Relaxed point defects in SiC (P63mc)

Each is one defect in a periodic cell, named by the atoms that it adds and removes. Nearby atoms may have rearranged, and its site needn't be the most stable one. Unless it was free, the lattice is the bulk crystal's, which may come from another functional.

P in place of one Si atom (C48PSi47, charge -1), loosely relaxed in r2SCAN:
96
Lattice="0 0 10.0763 9.2329 5.3306 0 0 10.6612 0" pbc="T T T"
C 1.566 2.682 1.889
C 4.609 2.662 1.888
C 3.072 5.326 1.886
C 6.153 5.331 1.889
C 1.537 8.006 1.89
C 4.62 7.992 1.885
C 7.667 8.014 1.887
C 0.002 10.632 1.888
C 3.078 10.662 1.888
C 6.161 10.658 1.884
C 9.232 10.662 1.888
C 7.696 13.335 1.888
P 9.231 7.108 1.983
Si 1.534 4.444 2.533
Si 4.607 4.437 2.516
Si 7.688 4.445 2.532
Si 3.075 7.106 2.508
Si 6.151 7.104 2.533
Si 1.542 9.775 2.535
Si 4.624 9.767 2.513
Si 7.694 9.778 2.534
Si 3.075 12.434 2.534
Si 6.155 12.438 2.508
Si 9.231 12.446 2.519
C 1.532 4.446 4.417
C 4.609 4.437 4.41
C 7.687 4.444 4.416
C -0.001 7.116 4.412
C 3.076 7.108 4.407
C 6.153 7.099 4.417
C 9.23 7.107 4.427
C 1.545 9.775 4.419
C 4.623 9.767 4.407
C 7.7 9.777 4.418
C 3.078 12.43 4.418
C 6.155 12.438 4.406
Si -0.001 0.037 5.022
Si 1.505 2.646 5.02
Si 0.001 5.338 5.04
Si 3.072 5.328 5.037
Si 6.149 5.326 5.038
Si 1.54 8.003 5.04
Si 4.622 7.991 5.037
Si 7.725 7.978 5.022
Si 3.085 10.657 5.038
Si 6.161 10.658 5.036
Si 4.612 13.322 5.038
Si 7.693 13.333 5.04
C 1.543 2.665 6.924
C 0.002 5.337 6.92
C 3.078 5.328 6.924
C 6.151 5.325 6.918
C 1.54 7.998 6.927
C 4.617 7.993 6.924
C 7.689 7.998 6.925
C 0.001 10.656 6.926
C 3.084 10.656 6.918
C 6.157 10.66 6.924
C 4.617 13.323 6.924
C 7.695 13.327 6.927
Si 0 3.556 7.543
Si 7.691 6.217 7.544
Si 1.544 11.546 7.547
Si 3.074 3.549 7.56
Si 6.154 3.552 7.555
Si 1.54 6.22 7.554
Si 4.617 6.216 7.554
Si 0.002 8.891 7.564
Si 3.082 8.885 7.557
Si 6.16 8.881 7.562
Si 4.618 11.545 7.554
Si 7.696 11.55 7.554
C 3.071 3.55 9.449
C 0 3.583 9.425
C 1.538 6.226 9.45
C 4.614 6.216 9.449
C 7.669 6.205 9.424
C 1.564 11.536 9.429
C 4.621 11.547 9.45
C 6.151 3.551 9.451
C 0.002 8.891 9.453
C 3.083 8.882 9.452
C 6.163 8.882 9.451
C 7.697 11.556 9.45
Si 1.486 2.636 10.073
Si 4.607 2.662 10.073
Si 0.001 5.333 10.068
Si 3.07 5.325 10.071
Si 6.152 5.328 10.068
Si 9.231 5.391 10.073
Si 1.537 8.005 10.075
Si 4.626 7.994 10.072
Si 7.746 7.965 10.071
Si 3.082 10.659 10.067
Si 6.162 10.656 10.071
Si 7.697 13.335 10.074

P in place of one Si atom (C92PSi91, charge +1), relaxed in r2SCAN:
184
Lattice="1.5388 7.9959 10.0763 10.7717 7.9959 0 -9.2329 10.6612 0" pbc="T T T"
P 0 -0.001 0
Si -1.528 2.677 0.009
Si 1.529 2.677 0.009
Si -3.072 5.328 0.001
Si 0 5.34 -0.001
Si 3.072 5.329 -0.001
Si 6.147 5.325 0.002
Si -4.606 7.992 0.001
Si 4.618 7.994 -0.001
Si 7.688 7.981 0.009
Si -6.15 10.645 0.009
Si -3.08 10.662 0
Si 6.155 10.662 0.002
Si -4.618 13.325 0.002
Si -1.539 13.33 0
Si 1.539 13.327 0.002
Si 4.618 13.33 0.001
Si -0.016 15.993 0.009
Si 3.093 15.994 0.009
C 1.539 18.657 1.82
C 1.539 2.666 1.888
C 0.001 5.332 1.887
C 3.076 5.33 1.887
C -4.614 7.995 1.888
C -1.538 7.998 1.886
C 1.54 7.999 1.886
C 4.619 7.996 1.887
C 7.693 7.995 1.888
C -6.154 10.66 1.887
C -3.078 10.661 1.887
C 0.001 10.664 1.885
C 3.08 10.663 1.886
C 6.156 10.661 1.888
C 9.233 10.662 1.888
C -4.617 13.326 1.889
C -1.539 13.327 1.888
C 1.539 13.327 1.888
C 4.618 13.327 1.888
C 7.697 13.326 1.889
C -3.079 15.99 1.89
C -0.001 15.99 1.887
C 3.079 15.99 1.887
Si -1.537 4.449 2.522
Si 1.538 4.449 2.521
Si -3.073 7.108 2.52
Si 0.001 7.111 2.516
Si 3.077 7.109 2.515
Si 6.149 7.104 2.523
Si -4.61 9.77 2.522
Si -1.536 9.774 2.517
Si 1.539 9.776 2.514
Si 4.615 9.773 2.518
Si 7.691 9.775 2.521
Si 10.772 9.789 2.512
Si -6.152 12.439 2.521
Si -3.078 12.437 2.52
Si 0 12.437 2.519
Si 3.079 12.438 2.52
Si 6.157 12.439 2.52
Si -4.62 15.103 2.521
Si -1.544 15.099 2.523
Si 1.539 15.099 2.521
Si 4.623 15.1 2.522
Si -0.014 17.759 2.513
Si 3.092 17.76 2.512
C 1.538 4.443 4.414
C 0 7.109 4.412
C 3.078 7.108 4.411
C -4.617 9.772 4.413
C -1.54 9.774 4.413
C 1.539 9.774 4.411
C 4.616 9.773 4.414
C 7.693 9.774 4.411
C -6.154 12.439 4.411
C -3.078 12.439 4.413
C -0.001 12.437 4.414
C 3.078 12.437 4.415
C 6.156 12.44 4.413
C 9.235 12.439 4.416
C -4.618 15.104 4.416
C -1.54 15.103 4.414
C 1.538 15.101 4.411
C 4.617 15.104 4.414
C 7.696 15.104 4.416
C -3.079 17.769 4.416
C 0.005 17.772 4.401
C 3.07 17.772 4.4
C 1.538 20.427 4.4
Si 0.001 5.334 5.037
Si -1.538 7.998 5.036
Si 1.539 7.998 5.022
Si 4.615 7.998 5.037
Si -3.078 10.663 5.037
Si -0.001 10.66 5.035
Si 3.077 10.66 5.036
Si 6.154 10.664 5.037
Si 9.231 10.662 5.034
Si -4.615 13.327 5.038
Si -1.539 13.325 5.039
Si 1.539 13.324 5.037
Si 4.617 13.326 5.039
Si 7.694 13.328 5.039
Si -6.156 15.994 5.037
Si -3.078 15.992 5.039
Si 0.001 15.989 5.034
Si 3.076 15.99 5.034
Si 6.156 15.991 5.039
Si -1.54 18.66 5.034
Si 1.538 18.657 5.036
Si 4.617 18.659 5.033
Si 3.079 21.322 5.032
C 1.539 7.996 6.916
C -3.078 10.662 6.926
C 0.001 10.657 6.932
C 3.077 10.657 6.932
C 6.156 10.662 6.925
C -4.619 13.329 6.927
C -1.539 13.324 6.927
C 1.539 13.325 6.925
C 4.617 13.325 6.927
C 7.696 13.327 6.927
C 10.775 13.331 6.933
C -6.158 15.996 6.933
C -3.078 15.992 6.928
C 0 15.993 6.921
C 3.079 15.994 6.921
C 6.159 15.992 6.927
C 9.238 15.993 6.933
C -4.621 18.658 6.933
C -1.539 18.659 6.923
C 1.539 18.659 6.92
C 4.615 18.658 6.921
C 0.004 21.325 6.923
C 3.077 21.323 6.921
Si 0.009 8.88 7.541
Si 3.069 8.88 7.541
Si -7.694 16.891 7.541
Si -1.54 11.548 7.555
Si 4.618 11.548 7.555
Si 1.539 11.553 7.556
Si 7.695 11.55 7.556
Si -3.077 14.214 7.557
Si 0 14.215 7.554
Si 3.078 14.216 7.554
Si 6.155 14.215 7.556
Si 9.231 14.214 7.556
Si -4.613 16.879 7.556
Si -1.537 16.882 7.554
Si 1.539 16.882 7.553
Si 4.617 16.882 7.554
Si 7.695 16.883 7.555
Si -3.078 19.548 7.554
Si 0.001 19.547 7.553
Si 3.077 19.546 7.554
Si 6.154 19.547 7.555
Si 1.542 22.211 7.554
Si 4.614 22.211 7.554
C 0 14.217 9.448
C 3.077 14.217 9.448
C -1.537 16.883 9.448
C 1.541 16.883 9.446
C 4.622 16.883 9.448
C -3.093 19.546 9.449
C -0.003 19.551 9.448
C 3.078 19.55 9.448
C 1.547 22.223 9.45
C 3.023 8.852 9.472
C -1.531 11.535 9.451
C 4.609 11.536 9.451
C 1.539 11.552 9.452
C -3.074 14.212 9.451
C 6.153 14.211 9.451
C 9.23 14.213 9.453
C 10.827 16.848 9.472
C -4.613 16.877 9.453
C 7.709 16.881 9.451
C 6.156 19.549 9.45
C -1.542 22.209 9.451
C 4.609 22.224 9.45
C 3.077 24.939 9.472
Si 0.003 15.995 10.074
Si 3.08 15.995 10.074
Si 1.539 18.659 10.073
Si 4.617 18.66 10.075

S in place of one Si atom (C48SSi47), relaxed in r2SCAN:
96
Lattice="0 0 10.0763 9.2329 5.3306 0 0 10.6612 0" pbc="T T T"
Si 1.506 2.671 0.008
Si 3.042 5.317 0.001
Si 1.595 7.956 0.025
Si 3.132 10.634 0.025
Si 6.145 10.702 0.002
Si 7.673 13.347 0.008
S 0.197 10.533 0.089
C 1.544 2.658 1.886
C 0.004 5.329 1.885
C 3.075 5.318 1.889
C 6.161 5.33 1.867
C 1.563 7.975 1.904
C 4.627 7.99 1.886
C 7.698 7.996 1.867
C 0.081 10.614 1.893
C 3.106 10.652 1.904
C 6.164 10.671 1.89
C 4.621 13.326 1.886
C 7.703 13.326 1.886
Si 0.001 1.79 2.497
Si 1.538 4.438 2.523
Si 4.62 4.439 2.509
Si 0.01 7.1 2.523
Si 3.098 7.089 2.529
Si 6.165 7.103 2.506
Si 4.641 9.764 2.529
Si 7.697 9.773 2.51
Si 3.089 12.432 2.523
Si 6.157 12.44 2.525
Si 7.682 15.095 2.499
Si 1.604 9.735 2.554
C 0.003 1.762 4.391
C 1.537 4.434 4.417
C 4.614 4.439 4.398
C 0.007 7.106 4.416
C 3.085 7.1 4.423
C 6.159 7.106 4.399
C 1.552 9.764 4.436
C 4.626 9.77 4.423
C 7.697 9.779 4.398
C 3.083 12.433 4.417
C 6.161 12.445 4.418
C 7.707 15.108 4.392
Si 1.541 2.655 5.036
Si 4.62 2.67 5.039
Si -0.001 5.327 5.039
Si 3.08 5.323 5.041
Si 6.15 5.328 5.018
Si 4.628 7.99 5.045
Si 7.695 8.004 5.017
Si 0.003 10.658 5.044
Si 6.164 10.664 5.041
Si 7.705 13.331 5.037
Si 1.548 7.987 5.052
Si 3.089 10.658 5.052
C 1.533 2.653 6.934
C 4.614 2.668 6.925
C 3.069 5.326 6.925
C 6.135 5.318 6.882
C 9.205 5.344 6.943
C 1.538 7.998 6.943
C 4.621 7.994 6.931
C 7.696 8.023 6.88
C 3.073 10.661 6.943
C 6.153 10.673 6.925
C 9.229 10.663 6.925
C 7.702 13.336 6.934
Si 6.154 3.567 7.548
Si 0.003 8.906 7.549
Si 9.221 8.882 7.548
Si 3.073 3.549 7.554
Si 1.535 6.214 7.56
Si 4.618 6.214 7.562
Si 7.619 6.267 7.553
Si 3.087 8.879 7.564
Si 6.162 8.888 7.562
Si 1.517 11.536 7.55
Si 4.616 11.559 7.56
Si 7.694 11.556 7.554
C 7.366 6.419 9.302
C 6.15 3.574 9.445
C 9.212 8.887 9.444
C 7.699 11.582 9.45
C 3.055 3.532 9.45
C 1.521 6.206 9.452
C 4.539 6.205 9.455
C 0.072 8.863 9.493
C 3.091 8.877 9.459
C 6.128 8.963 9.454
C 1.577 11.496 9.493
C 4.611 11.575 9.453
Si 6.116 5.375 10.038
Si 7.639 8.016 10.038
Si 4.609 2.677 10.074
Si 4.63 7.99 10.067
Si 9.219 10.663 10.073

S in place of one Si atom (C48SSi47, charge -2), loosely relaxed in r2SCAN:
96
Lattice="0 0 10.0763 9.2329 5.3306 0 0 10.6612 0" pbc="T T T"
S 8.796 15.736 0.198
C 1.554 2.678 1.878
C 4.627 2.671 1.882
C 0.013 5.339 1.88
C 3.086 5.339 1.887
C 6.151 5.339 1.893
C 1.556 8.002 1.881
C 4.631 8.002 1.88
C 7.71 8.006 1.879
C 3.097 10.666 1.878
C 6.168 10.663 1.887
C 7.699 13.318 1.894
C 0.014 10.664 2.056
Si 0.024 1.792 2.519
Si 3.082 1.778 2.507
Si 1.55 4.447 2.507
Si 4.618 4.447 2.515
Si 7.686 4.437 2.521
Si 0.01 7.115 2.512
Si 3.092 7.112 2.512
Si 6.167 7.113 2.511
Si 1.567 9.783 2.522
Si 4.628 9.779 2.507
Si 7.706 9.782 2.511
Si 6.161 12.436 2.516
C 0.009 1.793 4.415
C 3.083 1.78 4.406
C 4.619 4.444 4.409
C 7.686 4.438 4.425
C 1.548 4.456 4.402
C 0.011 7.118 4.409
C 3.096 7.111 4.405
C 6.17 7.112 4.408
C 1.559 9.771 4.418
C 4.633 9.774 4.403
C 7.707 9.787 4.403
C 6.158 12.44 4.411
Si 0.005 0.003 5.037
Si 1.545 2.679 5.037
Si 4.62 2.668 5.039
Si 0.012 5.342 5.037
Si 3.087 5.337 5.037
Si 6.161 5.328 5.04
Si 1.56 8.002 5.035
Si 4.633 8 5.038
Si 7.71 8.011 5.032
Si 3.093 10.659 5.038
Si 6.166 10.665 5.037
Si 7.695 13.333 5.042
C 0.01 0.008 6.936
C 1.547 2.683 6.905
C 4.619 2.667 6.922
C 0.01 5.342 6.923
C 3.086 5.338 6.921
C 6.154 5.332 6.914
C 1.56 7.998 6.907
C 4.63 7.999 6.924
C 7.707 8.016 6.902
C 3.097 10.659 6.905
C 6.166 10.666 6.921
C 7.697 13.326 6.918
Si 0.015 3.557 7.548
Si 6.163 3.559 7.549
Si 7.691 6.243 7.544
Si 0.019 8.876 7.547
Si 3.088 8.896 7.55
Si 1.574 0.909 7.594
Si 3.083 3.556 7.565
Si 1.55 6.231 7.56
Si 4.629 6.224 7.566
Si 6.172 8.887 7.56
Si 4.621 11.553 7.566
Si 7.704 11.557 7.566
C 1.746 1.008 9.363
C 0.017 3.565 9.443
C 6.159 3.556 9.437
C 7.505 6.354 9.366
C 0.023 8.673 9.379
C 3.095 8.894 9.444
C 3.104 3.593 9.455
C 1.56 6.207 9.452
C 4.595 6.23 9.456
C 6.155 8.913 9.452
C 7.695 11.53 9.456
C 4.664 11.555 9.455
Si 1.568 2.644 10.043
Si 3.075 10.698 10.043
Si 4.621 2.669 10.059
Si 0.012 5.337 10.063
Si 3.088 5.339 10.072
Si 6.145 5.336 10.072
Si 1.569 7.986 10.059
Si 4.628 8.005 10.062
Si 7.698 8.027 10.055
Si 6.167 10.669 10.072
Si 7.692 13.316 10.075

S in place of one Si atom (C48SSi47, charge -1, atomic moments summing to 0.5 μB), loosely relaxed in r2SCAN:
96
Lattice="0 0 10.0763 9.2329 5.3306 0 0 10.6612 0" pbc="T T T"
Si 1.571 7.979 0.007
Si 3.109 10.65 0.006
S 0.469 10.386 0.19
C 1.532 2.667 1.881
C 4.614 2.672 1.881
C 3.072 5.328 1.883
C 6.145 5.335 1.875
C 1.546 7.984 1.895
C 4.617 7.999 1.882
C 7.688 8.009 1.875
C 3.095 10.67 1.896
C 6.157 10.673 1.884
C 9.229 10.667 1.881
C 7.693 13.338 1.88
C 0.004 0.002 2.02
Si 3.077 1.781 2.515
Si 1.533 4.447 2.512
Si 4.613 4.448 2.506
Si 7.667 4.451 2.517
Si -0.001 7.11 2.514
Si 3.082 7.101 2.517
Si 6.158 7.109 2.506
Si 9.213 7.13 2.517
Si 1.566 9.761 2.525
Si 4.625 9.777 2.518
Si 7.689 9.778 2.507
Si 6.15 12.445 2.512
C 0 1.787 4.411
C 3.074 1.781 4.409
C 1.535 4.449 4.405
C 4.612 4.444 4.402
C 7.689 4.443 4.41
C 3.083 7.108 4.412
C 6.157 7.11 4.403
C 1.553 9.769 4.425
C 4.622 9.774 4.412
C 7.693 9.782 4.402
C 6.15 12.443 4.405
C 9.232 12.445 4.409
Si 0.002 0.003 5.032
Si 1.535 2.674 5.032
Si 4.614 2.671 5.034
Si 3.078 5.333 5.034
Si 6.152 5.332 5.033
Si 1.546 7.998 5.04
Si 4.624 7.996 5.037
Si 7.694 8.005 5.034
Si 3.083 10.662 5.04
Si 6.158 10.667 5.035
Si 9.23 10.668 5.034
Si 7.689 13.332 5.031
C 1.535 2.675 6.914
C 4.613 2.67 6.921
C 3.074 5.334 6.919
C 6.146 5.329 6.903
C 9.221 5.34 6.927
C 1.541 7.997 6.923
C 4.62 7.997 6.921
C 7.694 8.01 6.904
C 3.081 10.665 6.923
C 6.155 10.668 6.92
C 9.231 10.668 6.92
C 7.689 13.33 6.912
Si 1.532 0.896 7.534
Si 6.155 3.567 7.549
Si 9.224 8.886 7.549
Si 9.228 14.222 7.532
Si 3.075 3.556 7.552
Si 1.538 6.221 7.56
Si 4.621 6.219 7.561
Si 7.666 6.241 7.59
Si 3.083 8.886 7.551
Si 6.161 8.887 7.561
Si 4.618 11.557 7.559
Si 7.694 11.559 7.552
C 3.072 3.552 9.448
C 6.148 3.567 9.443
C 7.536 6.318 9.382
C 0.018 8.771 9.405
C 3.093 8.88 9.441
C 9.219 8.894 9.444
C 1.647 11.601 9.404
C 7.695 11.563 9.448
C 1.541 6.203 9.451
C 4.581 6.214 9.452
C 6.145 8.926 9.452
C 4.632 11.563 9.451
Si 6.167 5.366 10.046
Si 7.672 7.976 10.046
Si 1.52 2.684 10.067
Si 4.613 2.674 10.067
Si 3.068 5.327 10.071
Si 4.627 7.993 10.063
Si 6.155 10.677 10.071
Si 9.227 10.667 10.067
Si 7.672 13.337 10.066

S in place of one Si atom (C48SSi47, charge +1, atomic moments summing to 0.5 μB), loosely relaxed in r2SCAN:
96
Lattice="0 0 10.0763 9.2329 5.3306 0 0 10.6612 0" pbc="T T T"
Si 1.515 2.68 0.015
Si 4.61 2.667 0.002
Si 3.06 5.32 0.001
Si 1.59 7.968 0.025
Si 4.627 7.991 0
Si 3.125 10.633 0.025
Si 6.154 10.683 0.001
Si 9.229 10.666 0.002
Si 7.67 13.339 0.015
S 0.139 10.576 0.061
C 1.545 2.661 1.888
C 0.004 5.329 1.887
C 3.078 5.322 1.888
C 6.157 5.329 1.876
C 1.555 7.981 1.9
C 4.623 7.992 1.888
C 7.696 7.996 1.876
C 0.055 10.629 1.861
C 3.098 10.655 1.9
C 6.163 10.665 1.888
C 4.62 13.324 1.887
C 7.7 13.323 1.888
Si 0.002 1.8 2.501
Si 1.539 4.443 2.525
Si 4.615 4.436 2.517
Si 0.007 7.1 2.525
Si 3.092 7.093 2.529
Si 6.158 7.105 2.513
Si 1.594 9.74 2.541
Si 4.635 9.766 2.529
Si 7.697 9.776 2.517
Si 3.087 12.434 2.525
Si 6.154 12.436 2.525
Si 7.673 15.088 2.502
C 0 1.764 4.392
C 1.537 4.435 4.417
C 4.614 4.44 4.406
C 7.704 4.448 4.392
C 0.004 7.106 4.416
C 3.079 7.104 4.421
C 6.154 7.108 4.403
C 1.542 9.771 4.424
C 4.62 9.773 4.421
C 7.695 9.775 4.405
C 3.081 12.436 4.416
C 6.16 12.443 4.417
Si 0 0 5.034
Si 1.541 2.657 5.034
Si 4.62 2.668 5.038
Si -0.001 5.327 5.038
Si 3.078 5.325 5.039
Si 6.15 5.333 5.021
Si 1.542 7.99 5.045
Si 4.62 7.994 5.04
Si 7.69 8 5.02
Si 3.085 10.663 5.045
Si 6.16 10.665 5.039
Si 7.702 13.329 5.034
C 1.531 2.656 6.933
C 4.614 2.669 6.925
C 3.068 5.327 6.925
C 6.139 5.327 6.9
C 9.213 5.342 6.935
C 1.536 8.001 6.939
C 4.616 7.997 6.927
C 7.69 8.013 6.899
C 3.072 10.663 6.939
C 6.154 10.672 6.925
C 9.229 10.663 6.925
C 7.699 13.338 6.933
Si 1.523 0.879 7.539
Si 6.151 3.562 7.55
Si 4.608 6.217 7.55
Si 7.652 6.245 7.526
Si 0.002 8.903 7.539
Si 9.224 8.886 7.55
Si 3.074 3.551 7.552
Si 1.534 6.217 7.556
Si 3.083 8.883 7.56
Si 6.153 8.895 7.55
Si 4.616 11.557 7.556
Si 7.695 11.556 7.552
C 3.062 3.532 9.449
C 6.151 3.564 9.448
C 4.58 6.214 9.446
C 7.498 6.337 9.364
C 6.143 8.922 9.446
C 9.223 8.887 9.448
C 7.705 11.577 9.449
C 1.53 6.217 9.451
C 0.053 8.899 9.49
C 3.091 8.879 9.457
C 1.548 11.499 9.49
C 4.613 11.561 9.451
Si 6.114 5.34 10.066
Si 7.666 8.03 10.065

S in place of one Si atom (C92SSi91, charge +2), relaxed in r2SCAN:
184
Lattice="1.5388 7.9959 10.0763 10.7717 7.9959 0 -9.2329 10.6612 0" pbc="T T T"
S 0 0.001 0.001
Si -1.522 2.698 0.019
Si 1.523 2.696 0.018
Si 0.001 5.346 0
Si 6.143 5.324 0.001
Si -4.602 7.987 0.001
Si 7.675 7.968 0.019
Si -6.134 10.631 0.017
Si 6.155 10.663 0
Si -4.618 13.325 0
Si 1.538 13.328 0
Si -0.035 15.993 0.018
Si 3.114 15.99 0.018
C 1.54 18.658 1.802
C 1.542 2.667 1.887
C 0.001 5.332 1.887
C 3.078 5.33 1.885
C -4.613 7.996 1.886
C -1.538 7.997 1.885
C 1.54 7.996 1.884
C 4.616 7.997 1.884
C 7.691 8 1.888
C -6.151 10.663 1.886
C -3.077 10.665 1.885
C 0 10.661 1.886
C 3.076 10.661 1.885
C 6.153 10.663 1.885
C 9.23 10.664 1.888
C -4.615 13.328 1.885
C -1.536 13.328 1.885
C 1.539 13.325 1.886
C 4.614 13.326 1.885
C 7.694 13.326 1.885
C -3.079 15.992 1.887
C 0.001 15.99 1.888
C 3.079 15.989 1.887
Si -1.54 4.456 2.521
Si 1.541 4.455 2.52
Si -3.074 7.108 2.518
Si 0 7.111 2.514
Si 3.078 7.108 2.514
Si 6.143 7.105 2.521
Si -4.603 9.769 2.521
Si -1.538 9.773 2.516
Si 1.538 9.773 2.513
Si 4.614 9.774 2.517
Si 7.684 9.781 2.522
Si 10.772 9.814 2.51
Si -6.145 12.444 2.522
Si -3.075 12.44 2.519
Si 0 12.435 2.519
Si 3.078 12.434 2.519
Si 6.154 12.44 2.519
Si -4.617 15.104 2.52
Si -1.548 15.097 2.523
Si 1.54 15.092 2.522
Si 4.628 15.095 2.522
Si 3.114 17.749 2.51
Si -0.035 17.75 2.51
C 1.538 4.443 4.411
C -0.001 7.107 4.41
C 3.078 7.107 4.41
C -4.617 9.774 4.41
C -1.539 9.773 4.413
C 1.538 9.773 4.411
C 4.615 9.772 4.413
C 7.694 9.776 4.41
C -6.156 12.44 4.408
C -3.078 12.44 4.412
C 0 12.436 4.415
C 3.077 12.436 4.415
C 6.155 12.439 4.412
C 9.235 12.439 4.412
C -4.617 15.105 4.414
C -1.537 15.105 4.412
C 1.54 15.103 4.41
C 4.617 15.104 4.411
C 7.696 15.104 4.414
C -3.077 17.771 4.413
C 0.009 17.776 4.392
C 3.069 17.775 4.391
C 1.539 20.426 4.391
Si 0.001 5.332 5.032
Si -1.538 7.997 5.031
Si 1.538 7.996 5.011
Si 4.615 7.997 5.031
Si -3.078 10.664 5.035
Si -0.001 10.66 5.032
Si 3.077 10.66 5.031
Si 6.153 10.664 5.034
Si 9.231 10.663 5.032
Si -4.616 13.328 5.036
Si -1.539 13.325 5.036
Si 1.539 13.324 5.036
Si 4.616 13.326 5.035
Si 7.693 13.328 5.035
Si -6.155 15.993 5.032
Si -3.077 15.992 5.036
Si 0.003 15.991 5.033
Si 3.077 15.99 5.032
Si 6.157 15.993 5.036
Si -1.54 18.662 5.032
Si 1.54 18.659 5.034
Si 4.618 18.661 5.032
Si 3.081 21.323 5.032
C 1.54 7.998 6.911
C -3.077 10.662 6.924
C 0.003 10.658 6.934
C 3.076 10.656 6.933
C 6.155 10.66 6.923
C -4.618 13.329 6.925
C -1.537 13.325 6.925
C 1.539 13.327 6.924
C 4.616 13.324 6.924
C 7.695 13.328 6.924
C 10.775 13.335 6.933
C -6.158 15.998 6.933
C -3.077 15.992 6.924
C 0.001 15.995 6.919
C 3.079 15.994 6.919
C 6.159 15.991 6.925
C 9.239 15.994 6.933
C -4.62 18.657 6.932
C -1.538 18.657 6.92
C 1.538 18.658 6.917
C 4.614 18.656 6.919
C 0.004 21.325 6.921
C 3.075 21.324 6.92
Si 0.011 8.879 7.517
Si 3.068 8.878 7.518
Si -7.693 16.895 7.517
Si 1.541 22.214 7.55
Si 4.614 22.211 7.55
Si -1.541 11.549 7.552
Si 4.619 11.549 7.552
Si 1.54 11.557 7.553
Si 7.694 11.55 7.551
Si -3.076 14.213 7.555
Si 0 14.217 7.555
Si 3.079 14.217 7.555
Si 6.154 14.214 7.554
Si 9.227 14.214 7.552
Si -4.61 16.877 7.553
Si -1.537 16.88 7.555
Si 1.541 16.881 7.555
Si 4.619 16.881 7.554
Si 7.694 16.883 7.552
Si -3.077 19.548 7.551
Si 0 19.548 7.552
Si 3.078 19.546 7.552
Si 6.154 19.546 7.552
C -1.527 11.53 9.449
C 4.605 11.529 9.448
C -3.075 14.209 9.449
C 0.001 14.217 9.45
C 3.079 14.215 9.45
C 6.152 14.21 9.449
C 9.228 14.214 9.45
C -1.537 16.883 9.449
C 1.541 16.884 9.449
C 4.624 16.881 9.448
C 7.717 16.882 9.448
C -3.099 19.547 9.447
C 6.155 19.549 9.447
C -0.002 19.554 9.447
C 3.077 19.551 9.447
C -1.542 22.21 9.448
C 1.55 22.233 9.447
C 4.604 22.23 9.447
C 3.007 8.842 9.476
C 1.54 11.556 9.451
C 10.845 16.84 9.477
C -4.611 16.877 9.45
C 3.079 24.962 9.476
Si -1.533 13.325 10.075
Si 4.612 13.324 10.074
Si 0.003 15.995 10.073
Si 3.08 15.995 10.072
Si 6.158 15.989 10.074
Si -1.539 18.657 10.074
Si 1.539 18.66 10.074
Si 4.617 18.658 10.073
Si -0.001 21.328 10.075
Si 6.156 21.325 10.074
